Relaxed structures: F-43m AlAs(110) on P-3m1 CaI2(0001)

4 cells of AlAs(110) on 5 of CaI2(0001), with [1-10] along [1-100]; the film is strained by −1.4% and −3.3% in the plane and +1.3% along its normal. The learned potential PET-MAD placed the film on the substrate, for up to three pairs of terminations. DFT then relaxed up to 6 Å on each side of the interface, with the rest of the substrate held and the rest of the film rigid, and the same atoms of each slab alone.

The interface (36 Al, 36 As, 15 Ca and 30 I atoms), relaxed in r2SCAN+rVV10:
117
Lattice="0 7.7468 0 -11.1816 -3.8734 0 0 0 51.2" pbc="T T F"
I -8.947 -2.585 6.823
I -6.711 1.289 6.823
I -2.238 1.289 6.823
I -4.475 5.162 6.823
I -0.002 5.162 6.823
Ca -8.949 -0.005 8.589
Ca -4.476 -0.005 8.589
Ca -6.713 3.868 8.589
Ca -2.24 3.868 8.589
Ca -0.004 7.742 8.589
I -6.71 -1.291 10.366
I -8.946 2.583 10.366
I -4.473 2.583 10.366
I -0.001 2.583 10.366
I -2.237 6.456 10.366
I -8.945 -2.582 13.831
I -6.709 1.291 13.831
I -2.236 1.291 13.831
I -4.473 5.165 13.831
I 0 5.165 13.831
Ca -8.945 0 15.61
Ca -4.473 0 15.61
Ca 0 0 15.61
Ca -6.709 3.873 15.61
Ca -2.236 3.873 15.61
I -6.709 -1.291 17.389
I -8.945 2.582 17.389
I -4.473 2.582 17.389
I 0 2.582 17.389
I -2.236 6.456 17.389
I -8.943 -2.575 20.827
I -6.736 1.301 20.814
I -2.237 1.322 20.812
I -4.48 5.132 20.828
I -0.02 5.138 20.831
Ca -4.48 0.011 22.543
Ca -8.958 0.003 22.606
Ca -0.006 -0.001 22.565
Ca -6.721 3.859 22.612
Ca -2.253 3.861 22.635
I -6.681 -1.284 24.322
I -2.257 6.476 24.295
I -11.171 -1.309 24.406
I -8.989 2.583 24.363
I -4.502 2.557 24.418
As -7.569 0.656 27.668
As -1.981 0.663 27.669
As -7.569 4.532 27.668
As -1.98 4.527 27.667
Al -6.362 -1.28 28.364
Al -6.359 2.594 28.35
Al -0.763 2.594 28.351
Al -0.779 6.468 28.36
Al -8.713 0.661 29.844
Al -3.122 0.659 29.846
Al -8.713 4.526 29.844
Al -3.122 4.529 29.844
As -10.161 -1.279 29.965
As -4.573 -1.28 29.971
As -10.171 2.594 29.967
As -4.577 2.595 29.966
As -7.411 0.66 31.947
As -1.819 0.661 31.948
As -7.411 4.532 31.947
As -1.82 4.532 31.948
Al -5.958 -1.277 31.995
Al -5.957 2.596 31.994
Al -0.364 2.596 31.992
Al -0.368 6.47 31.995
As -10.18 -1.276 34.004
As -4.589 -1.276 34.004
Al -8.742 0.66 34.004
Al -3.151 0.66 34.004
As -10.18 2.597 34.004
As -4.589 2.597 34.004
Al -8.742 4.533 34.004
Al -3.151 4.533 34.004
Al -5.947 -1.277 36.034
As -7.384 0.66 36.033
As -1.793 0.66 36.033
Al -5.947 2.596 36.034
Al -0.356 2.596 36.034
As -7.384 4.534 36.033
As -1.793 4.534 36.033
Al -0.356 6.47 36.034
As -10.18 -1.276 38.063
As -4.589 -1.276 38.063
Al -8.742 0.66 38.063
Al -3.151 0.66 38.063
As -10.18 2.597 38.063
As -4.589 2.597 38.063
Al -8.742 4.533 38.063
Al -3.151 4.533 38.063
Al -5.967 -1.275 40.063
As -7.416 0.661 40.114
As -1.825 0.661 40.114
Al -5.967 2.598 40.063
Al -0.377 2.598 40.063
As -7.416 4.535 40.114
As -1.825 4.535 40.114
Al -0.377 6.472 40.063
As -10.178 -1.28 42.082
As -4.587 -1.28 42.082
As -10.178 2.594 42.082
As -4.587 2.594 42.082
Al -8.728 0.657 42.22
Al -3.137 0.657 42.22
Al -8.728 4.531 42.22
Al -3.137 4.531 42.22
Al -6.397 -1.276 43.671
Al -6.397 2.597 43.671
Al -0.806 2.597 43.671
Al -0.806 6.47 43.671
As -7.58 0.658 44.387
As -1.989 0.658 44.387
As -7.58 4.532 44.387
As -1.989 4.532 44.387

The strained slab of F-43m AlAs(110) alone (36 Al and 36 As atoms), relaxed in r2SCAN+rVV10:
72
Lattice="0 7.7468 0 -11.1816 -3.8734 0 0 0 30.24" pbc="T T F"
As -7.566 0.662 6.75
As -1.975 0.662 6.75
As -7.566 4.535 6.75
As -1.975 4.535 6.75
Al -6.369 -1.275 7.46
Al -6.369 2.598 7.46
Al -0.778 2.598 7.46
Al -0.778 6.471 7.46
Al -8.712 0.661 8.927
Al -3.122 0.661 8.927
Al -8.712 4.535 8.927
Al -3.121 4.535 8.927
As -10.164 -1.276 9.059
As -4.573 -1.276 9.059
As -10.164 2.598 9.059
As -4.573 2.598 9.059
As -7.405 0.662 11.031
As -1.814 0.662 11.031
As -7.405 4.535 11.031
As -1.814 4.535 11.031
Al -5.952 -1.275 11.084
Al -5.952 2.598 11.084
Al -0.362 2.598 11.084
Al -0.362 6.472 11.084
As -10.17 -1.275 13.089
As -4.58 -1.275 13.089
Al -8.733 0.661 13.089
Al -3.142 0.661 13.089
As -10.17 2.598 13.089
As -4.58 2.598 13.089
Al -8.733 4.534 13.089
Al -3.142 4.534 13.089
Al -5.938 -1.276 15.119
As -7.375 0.662 15.119
As -1.784 0.662 15.119
Al -5.938 2.598 15.119
Al -0.347 2.598 15.119
As -7.375 4.535 15.119
As -1.784 4.535 15.119
Al -0.347 6.471 15.119
As -10.17 -1.275 17.148
As -4.58 -1.275 17.148
Al -8.733 0.661 17.148
Al -3.142 0.661 17.148
As -10.17 2.598 17.148
As -4.58 2.598 17.148
Al -8.733 4.534 17.148
Al -3.142 4.534 17.148
Al -5.958 -1.274 19.148
Al -5.958 2.599 19.148
Al -0.367 2.599 19.148
Al -0.367 6.473 19.148
As -7.407 0.663 19.2
As -1.816 0.663 19.2
As -7.407 4.536 19.2
As -1.816 4.536 19.2
As -10.169 -1.278 21.167
As -4.578 -1.278 21.167
As -10.169 2.595 21.167
As -4.578 2.595 21.167
Al -8.719 0.658 21.305
Al -3.128 0.658 21.305
Al -8.719 4.532 21.305
Al -3.128 4.532 21.305
Al -6.388 -1.275 22.756
Al -6.388 2.598 22.756
Al -0.797 2.598 22.756
Al -0.797 6.471 22.756
As -7.571 0.659 23.472
As -1.98 0.659 23.472
As -7.571 4.533 23.472
As -1.98 4.533 23.472
